Relaxed surfaces of GaAlBi2 (I-42d)

Miller indices refer to the conventional cell with roughly a = 6.5 Å, c = 12.9 Å. A slab's termination, or an adsorbate's site, needn't be the most stable one. Unless it was free, the lattice is the bulk crystal's, which may come from another functional.

A (102) slab with C added as an adsorbate (8 Al, 16 Bi, 1 C and 8 Ga atoms), relaxed in RPBE with the first 16 atoms held:
33
Lattice="6.5158 0 0 0 18.4304 0 0 0 21.3799" pbc="T T F"
Bi 4.854 2.325 5.691
Bi 4.839 6.91 5.676
Bi 4.851 11.499 5.669
Bi 4.869 16.126 5.69
Ga 6.193 0.013 6.579
Al 6.164 4.625 6.608
Al 6.153 9.203 6.602
Ga 6.188 13.806 6.575
Ga 3.45 2.313 8.144
Ga 3.437 6.915 8.135
Al 3.456 11.504 8.116
Al 3.469 16.116 8.137
Bi 1.782 4.61 8.397
Bi 1.784 9.222 8.373
Bi 1.817 13.814 8.374
Bi 1.814 18.418 8.388
Bi 4.945 6.947 10.542
Bi 5.02 11.513 10.471
Bi 5.077 16.116 10.473
Bi 5.12 2.339 10.587
Ga 0.13 9.204 10.727
Ga 0.191 13.79 10.73
Al 0.204 18.426 10.733
Al 0.28 4.756 10.833
C 1.655 5.315 12.091
Al 2.563 7.055 12.053
Al 2.882 11.457 12.254
Ga 2.943 15.954 12.253
Ga 3.072 1.847 12.506
Bi 1.465 9.288 13.235
Bi 1.58 13.725 13.194
Bi 1.512 18.139 13.221
Bi 3.006 4.444 13.537

A (211) slab (16 Al, 32 Bi and 16 Ga atoms), relaxed in r2SCAN+rVV10 with the first 22 atoms held:
64
Lattice="11.8464 0 0 0.0012 15.51 0 0 0 25.5146" pbc="T T F"
Ga 6.77 5.17 11.035
Ga 6.77 12.925 11.035
Bi 7.607 7.751 11.385
Bi 7.608 15.506 11.385
Al 2.539 6.463 11.726
Al 2.54 14.218 11.726
Bi 3.388 1.297 12.081
Bi 3.388 9.052 12.081
Al 10.154 0 12.417
Al 10.155 7.755 12.417
Bi 11.009 2.59 12.757
Bi 11.01 10.345 12.757
Ga 5.923 1.293 13.108
Ga 5.924 9.048 13.108
Bi 6.767 3.873 13.443
Bi 6.767 11.628 13.443
Ga 1.692 2.585 13.798
Ga 1.693 10.34 13.798
Bi 2.53 5.166 14.149
Bi 2.531 12.921 14.149
Al 9.308 3.878 14.489
Al 9.309 11.633 14.489
Bi 8.961 7.124 7.502
Bi 5.033 1.476 7.554
Bi 5.102 9.5 7.651
Bi 0.76 2.812 8.305
Bi 0.677 10.405 8.28
Ga 4.607 7.116 8.492
Ga 11.197 8.061 8.693
Ga 3.528 15.012 8.651
Ga 1.144 0.256 9.032
Al 7.611 9.109 8.988
Bi 8.369 11.804 9.046
Bi 8.512 4.186 9.158
Al 7.091 1.752 9.286
Al 3.26 2.449 9.465
Al 3.136 10.208 9.582
Bi 4.203 12.793 10.034
Bi 4.206 5.028 10.095
Ga 10.816 11.426 10.2
Ga 11.001 3.786 10.297
Bi 0.001 6.373 10.73
Bi 11.782 14.055 10.747
Bi 10.147 14.236 14.841
Bi 10.26 6.489 14.907
Al 5.003 4.988 15.288
Al 5.085 12.759 15.298
Bi 5.899 7.638 15.52
Bi 5.892 15.501 15.566
Ga 0.985 6.441 16.009
Ga 8.541 0.54 16.079
Bi 1.561 0.915 16.127
Ga 8.507 8.226 16.088
Ga 0.733 13.691 16.103
Bi 1.7 9.16 16.343
Al 4.086 1.751 16.689
Al 4.407 9.599 16.687
Al 11.715 11.304 16.708
Bi 9.167 2.954 17.123
Bi 8.886 10.725 17.107
Al 0.086 2.944 17.165
Bi 5.735 11.655 17.74
Bi 4.488 4.138 17.887
Bi 1.541 4.987 18.288

A (201) slab (14 Al, 28 Bi and 14 Ga atoms), relaxed in r2SCAN+rVV10:
56
Lattice="6.3323 0 0 0 26.1066 0 0 0 25.2318" pbc="T T F"
Bi 2.177 3.257 7.334
Bi 4.405 5.348 7.8
Bi 2.195 19.429 7.987
Bi 4.416 21.551 8.423
Bi 1.715 8.787 8.753
Al 2.846 1.193 8.976
Al 0.088 3.926 9.115
Bi 1.536 24.862 9.262
Ga 4.798 25.086 9.279
Bi 5.32 12.011 9.415
Ga 2.873 17.381 9.629
Al 0.097 20.128 9.735
Ga 3.164 6.675 9.844
Bi 1.647 14.86 9.815
Ga 4.843 15.146 9.936
Al 3.418 10.263 10.282
Bi 5.045 1.904 10.479
Al 3.332 23.017 10.519
Ga 0.048 9.764 10.693
Bi 5.071 18.093 11.113
Bi 1.61 4.935 11.227
Al 3.417 13.086 11.244
Ga 0.279 25.963 11.485
Bi 1.663 21.216 11.768
Bi 4.734 7.869 11.905
Al 0.346 15.989 12.019
Ga 3.26 3.007 12.324
Bi 1.751 11.134 12.616
Bi 4.813 24.187 12.616
Ga 3.26 19.26 12.908
Al 0.346 6.279 13.212
Bi 4.734 14.399 13.326
Bi 1.663 1.051 13.464
Ga 0.279 22.411 13.747
Al 3.417 9.182 13.988
Bi 1.61 17.332 14.004
Bi 5.071 4.174 14.119
Ga 0.048 12.503 14.538
Al 3.332 25.357 14.713
Bi 5.045 20.363 14.753
Al 3.418 12.004 14.95
Ga 4.843 7.122 15.295
Bi 1.647 7.407 15.417
Ga 3.164 15.592 15.388
Al 0.097 2.14 15.497
Ga 2.873 4.886 15.603
Bi 5.32 10.256 15.817
Ga 4.798 23.288 15.953
Bi 1.536 23.512 15.97
Al 0.088 18.342 16.116
Al 2.846 21.074 16.256
Bi 1.715 13.48 16.479
Bi 4.416 0.717 16.809
Bi 2.195 2.839 17.244
Bi 4.405 16.919 17.432
Bi 2.177 19.011 17.898

A (201) slab (22 Al, 44 Bi and 22 Ga atoms), relaxed in r2SCAN+rVV10:
88
Lattice="6.3323 0 0 0 26.1066 0 0 0 31.3751" pbc="T T F"
Bi 2.198 3.297 7.328
Bi 4.396 5.419 7.828
Bi 2.208 19.398 7.995
Bi 4.398 21.546 8.43
Bi 1.231 8.375 8.502
Al 2.864 1.284 9.033
Al 0.12 4.001 9.102
Bi 4.922 11.842 9.274
Bi 1.559 24.948 9.333
Ga 4.804 25.125 9.342
Al 2.969 10.016 9.564
Ga 2.87 17.407 9.704
Al 0.096 20.12 9.727
Ga 3.171 6.791 9.868
Bi 1.609 14.922 9.954
Ga 4.782 15.127 10.072
Bi 5.087 1.984 10.51
Al 3.291 23.001 10.53
Ga 0.041 9.836 10.585
Bi 1.588 5.033 11.227
Bi 5.093 18.115 11.169
Al 3.32 13.014 11.275
Ga 0.266 26.011 11.558
Bi 4.773 7.992 11.847
Bi 1.613 21.195 11.794
Al 0.297 16.015 12.178
Ga 3.239 3.118 12.272
Bi 1.69 11.088 12.485
Bi 4.842 24.13 12.584
Ga 3.271 19.295 12.922
Al 0.053 6.163 13.151
Bi 4.843 14.185 13.298
Bi 1.719 1.173 13.473
Al 3.244 9.191 13.773
Ga 0.121 22.255 13.773
Bi 1.741 17.319 14.09
Bi 4.811 4.226 14.246
Ga 0.076 12.224 14.413
Al 3.278 25.311 14.527
Bi 4.834 20.389 14.901
Bi 1.654 7.337 15.059
Ga 3.25 15.356 15.224
Al 0.079 2.305 15.381
Bi 4.841 10.366 15.688
Bi 1.668 23.419 15.688
Al 0.079 18.426 15.994
Ga 3.25 5.375 16.151
Bi 1.654 13.394 16.316
Bi 4.834 0.343 16.474
Al 3.278 21.527 16.848
Ga 0.076 8.507 16.962
Bi 4.811 16.505 17.13
Bi 1.741 3.412 17.285
Al 3.244 11.54 17.602
Ga 0.121 24.583 17.603
Bi 1.719 19.558 17.902
Bi 4.843 6.547 18.077
Al 0.053 14.568 18.224
Ga 3.271 1.436 18.453
Bi 4.842 22.708 18.791
Bi 1.69 9.643 18.89
Ga 3.239 17.613 19.103
Al 0.297 4.717 19.197
Bi 4.773 12.74 19.528
Bi 1.613 25.643 19.581
Ga 0.266 20.827 19.817
Al 3.32 7.717 20.1
Bi 1.588 15.698 20.148
Bi 5.093 2.616 20.206
Ga 0.041 10.896 20.79
Al 3.291 23.837 20.845
Bi 5.087 18.748 20.865
Ga 4.782 5.604 21.303
Bi 1.609 5.81 21.421
Ga 3.171 13.941 21.507
Al 0.096 0.612 21.648
Ga 2.87 3.325 21.671
Al 2.969 10.716 21.811
Ga 4.804 21.713 22.033
Bi 1.559 21.89 22.042
Bi 4.922 8.889 22.101
Al 0.12 16.731 22.273
Al 2.864 19.447 22.342
Bi 1.231 12.356 22.873
Bi 4.398 25.292 22.945
Bi 2.208 1.333 23.38
Bi 4.396 15.313 23.547
Bi 2.198 17.435 24.047

A (001) slab (4 Al, 8 Bi and 4 Ga atoms), relaxed in r2SCAN+rVV10 with the first 6 atoms held:
16
Lattice="6.3323 0 0 0 6.3323 0 0 0 27.1235" pbc="T T F"
Bi 1.572 1.583 11.979
Bi 4.76 4.749 11.979
Al 3.166 0 13.562
Ga 0 3.166 13.562
Bi 4.749 1.594 15.145
Bi 1.583 4.738 15.145
Bi 4.498 1.324 8.652
Bi 1.834 5.008 8.652
Al 0 3.166 8.916
Al 3.166 3.166 10.346
Ga 0 0 10.354
Al 0 0 16.763
Ga 3.166 3.166 16.753
Bi 1.333 1.848 18.448
Bi 4.999 4.484 18.448
Ga 3.166 0 18.513

A (105) slab (10 Al, 20 Bi and 10 Ga atoms), relaxed in r2SCAN+rVV10 with the first 16 atoms held:
40
Lattice="6.3323 0 0 -3.1662 17.0501 0 0 0 27.6917" pbc="T T F"
Bi 1.594 13.816 11.639
Al 0 8.818 11.933
Bi 1.583 3.831 12.223
Ga 3.166 15.873 12.521
Bi -1.594 10.876 12.815
Ga 3.166 5.878 13.109
Bi 4.749 0.871 13.407
Al 0 12.934 13.697
Bi 1.594 7.936 13.991
Al 0 2.939 14.285
Bi -1.583 15.001 14.575
Ga 3.166 9.994 14.873
Bi 4.738 4.996 15.167
Ga 3.166 -0.001 15.461
Bi 1.583 12.041 15.759
Al 0 7.054 16.048
Bi 1.258 5.596 7.963
Bi 4.813 2.274 9.147
Al 3.082 4.311 9.462
Al 2.449 7.425 9.586
Bi 1.144 9.807 9.577
Ga -0.132 4.478 10.116
Bi -1.938 16.902 10.198
Bi 4.693 6.696 11.009
Ga 2.667 11.335 11.169
Al 3.089 1.686 11.261
Al -0.25 15.843 11.978
Bi 1.533 2.072 16.314
Al 3.17 14.05 16.73
Bi 4.464 8.921 17.081
Ga 3.081 4.181 17.307
Ga -0.544 11.329 17.343
Bi 1.705 16.218 17.467
Ga -0.105 4.324 17.828
Bi 1.708 6.43 18.181
Al -0.1 1.364 18.492
Bi -1.752 13.226 18.93
Ga -0.499 15.663 18.932
Bi 4.167 2.945 19.582
Bi 1.953 0.832 20.315

A (105) slab (16 Al, 32 Bi and 16 Ga atoms), relaxed in r2SCAN+rVV10 with the first 16 atoms held:
64
Lattice="6.3323 0 0 -3.1662 17.0501 0 0 0 34.7465" pbc="T T F"
Bi 4.738 4.996 15.167
Ga 3.166 -0.001 15.461
Bi 1.583 12.041 15.759
Al 0 7.054 16.048
Bi 1.594 2.057 16.342
Al 3.166 14.109 16.636
Bi -1.583 9.122 16.926
Ga 3.166 4.114 17.224
Bi 1.572 16.167 17.518
Ga 0 11.17 17.812
Bi 1.583 6.162 18.11
Al 0 1.175 18.4
Bi -1.572 13.227 18.694
Al 3.166 8.23 18.988
Bi 4.749 3.242 19.278
Ga 0 15.285 19.576
Bi 1.255 5.647 7.953
Bi 4.923 2.299 9.18
Al 3.144 4.308 9.303
Al 2.506 7.453 9.559
Bi 1.329 9.892 9.571
Bi -1.811 16.977 10.098
Ga -0.092 4.537 10.151
Bi 4.699 6.71 11.035
Ga 2.871 11.391 11.229
Al 3.119 1.782 11.253
Bi 1.565 13.822 11.254
Al 0.077 8.81 11.788
Al -0.2 15.91 11.98
Bi 1.61 3.887 12.239
Ga 3.16 15.888 12.322
Bi -1.433 10.828 12.908
Ga 3.161 5.939 13.161
Bi 4.725 0.86 13.386
Al 0.194 13.007 13.563
Bi 1.556 7.969 13.97
Al 0.011 2.95 14.279
Bi -1.555 14.989 14.488
Ga 3.167 9.993 14.888
Bi 1.554 10.264 19.892
Ga -0.092 5.351 20.153
Bi 1.581 0.306 20.444
Al 3.195 12.302 20.749
Bi 4.716 7.395 21.102
Al 3.109 2.423 21.309
Bi 1.586 14.349 21.616
Ga 0.121 9.301 22.052
Bi 1.562 4.515 22.243
Ga 3.205 16.379 22.477
Bi -1.54 11.393 22.809
Bi 4.767 1.475 23.267
Al 3.196 6.584 23.269
Al 0.09 13.42 23.742
Bi 1.35 8.396 24.328
Ga -0.089 3.559 24.357
Ga 2.687 10.793 24.455
Bi -1.416 15.597 24.476
Ga 2.886 3.485 24.746
Bi 4.636 5.544 25.416
Al 3.125 0.748 25.49
Bi 1.431 12.646 26.034
Ga 2.73 15.047 25.967
Bi 1.018 2.303 26.683
Bi 5.153 0.223 27.332
